Relaxed structures: V(110) on YAlO3(100) (orthorhombic perovskite structure)

The metal film is strained to fit the substrate, and the learned potential PET-MAD placed it. DFT then relaxed the substrate's upper half and the film's two nearest planes, with the rest of the film rigid.

The interface (8 Al, 24 O, 24 V and 8 Y atoms), relaxed in r2SCAN+rVV10:
64
Lattice="0 5.1685 0 -7.3621 0 0 0 0 28.8301" pbc="T T F"
O -7.245 1.645 5.5
O -3.8 1.644 5.5
Y -1.841 2.442 6.146
O -5.522 4.74 6.191
O -1.841 0.217 6.425
Al -7.26 0.127 6.499
Al -3.785 0.127 6.499
Y -5.522 2.555 6.552
O -3.39 3.669 7.439
O -0.292 3.669 7.439
O -7.042 1.036 8.054
O -4.002 1.036 8.054
Y -1.841 5.053 8.748
O -5.522 3.032 8.93
Al -7.33 2.597 9.038
Al -3.714 2.597 9.038
O -1.841 2.171 9.087
Y -5.522 0.053 9.427
O -3.358 4.101 10.169
O -0.323 4.101 10.169
O -7.045 1.535 10.649
O -3.991 1.532 10.647
Y -1.848 2.646 11.41
Al -3.646 0.009 11.743
Al -0.034 0.007 11.732
O -5.521 4.763 11.678
O -1.839 0.44 11.813
Y -5.507 2.524 12.007
O -0.349 3.65 12.842
O -3.34 3.657 12.854
O -7.114 1.058 13.3
O -3.93 1.081 13.301
Y -1.832 5.12 14.133
O -5.531 2.943 14.201
Al -0.044 2.561 14.377
Al -3.653 2.574 14.454
Y -5.506 5.135 14.484
O -1.844 2.188 14.624
O -3.47 4.258 15.514
O -0.211 4.046 15.571
V -1.81 1.718 16.82
V -4.227 0.778 17.04
V -6.731 2.778 17.036
V -1.811 4.449 16.984
V -6.791 0.227 17.058
V -4.31 3.287 17.07
V -3.041 0.071 19.041
V -0.585 0.937 19.028
V -3.037 2.633 19.005
V -0.597 3.513 19.027
V -5.49 1.781 19.07
V -5.519 4.363 19.079
V -6.724 0.067 21.11
V -4.27 0.928 21.11
V -1.816 1.789 21.11
V -6.724 2.651 21.11
V -4.27 3.512 21.11
V -1.816 4.374 21.11
V -3.043 0.067 23.214
V -0.589 0.928 23.214
V -5.497 1.789 23.214
V -3.043 2.651 23.214
V -0.589 3.512 23.214
V -5.497 4.374 23.214

The substrate's slab alone (8 Al, 24 O and 8 Y atoms), relaxed in r2SCAN+rVV10:
40
Lattice="0 5.1685 0 -7.3621 0 0 0 0 28.8301" pbc="T T F"
O -7.245 1.645 5.5
O -3.8 1.644 5.5
Y -1.841 2.442 6.146
O -5.522 4.74 6.191
O -1.841 0.217 6.425
Al -7.26 0.127 6.499
Al -3.785 0.127 6.499
Y -5.522 2.555 6.552
O -3.39 3.669 7.439
O -0.292 3.669 7.439
O -7.042 1.036 8.054
O -4.002 1.036 8.054
Y -1.841 5.053 8.748
O -5.522 3.032 8.93
Al -7.33 2.597 9.038
Al -3.714 2.597 9.038
O -1.841 2.171 9.087
Y -5.522 0.053 9.427
O -3.358 4.101 10.169
O -0.323 4.101 10.169
O -7.044 1.522 10.659
O -4 1.522 10.659
Y -1.841 2.634 11.377
O -5.522 4.752 11.712
Al -3.65 0.01 11.772
Al -0.031 0.01 11.772
O -1.841 0.443 11.88
Y -5.522 2.468 12.069
O -3.361 3.617 12.753
O -0.321 3.617 12.753
O -7.068 1.079 13.378
O -3.975 1.079 13.378
Al -3.577 2.709 14.31
Al -0.104 2.709 14.31
Y -1.841 5.138 14.257
O -5.522 2.803 14.386
O -1.841 2.153 14.617
Y -5.522 5.025 14.677
O -3.562 4.223 15.312
O -0.12 4.223 15.312

The strained film alone (24 V atoms), relaxed in r2SCAN+rVV10:
24
Lattice="0 5.1685 0 -7.3621 0 0 0 0 28.8301" pbc="T T F"
V -6.504 0.596 17.732
V -4.051 1.457 17.732
V -1.596 2.318 17.732
V -6.504 3.18 17.732
V -4.051 4.041 17.732
V -1.596 4.903 17.732
V -2.825 0.596 19.686
V -0.37 1.457 19.686
V -5.278 2.318 19.686
V -2.825 3.18 19.686
V -0.37 4.041 19.686
V -5.278 4.903 19.686
V -6.506 0.596 21.744
V -4.052 1.458 21.744
V -1.598 2.319 21.744
V -6.506 3.181 21.744
V -4.052 4.042 21.744
V -1.598 4.903 21.744
V -2.825 0.596 23.848
V -0.371 1.458 23.848
V -5.279 2.319 23.848
V -2.825 3.181 23.848
V -0.371 4.042 23.848
V -5.279 4.903 23.848
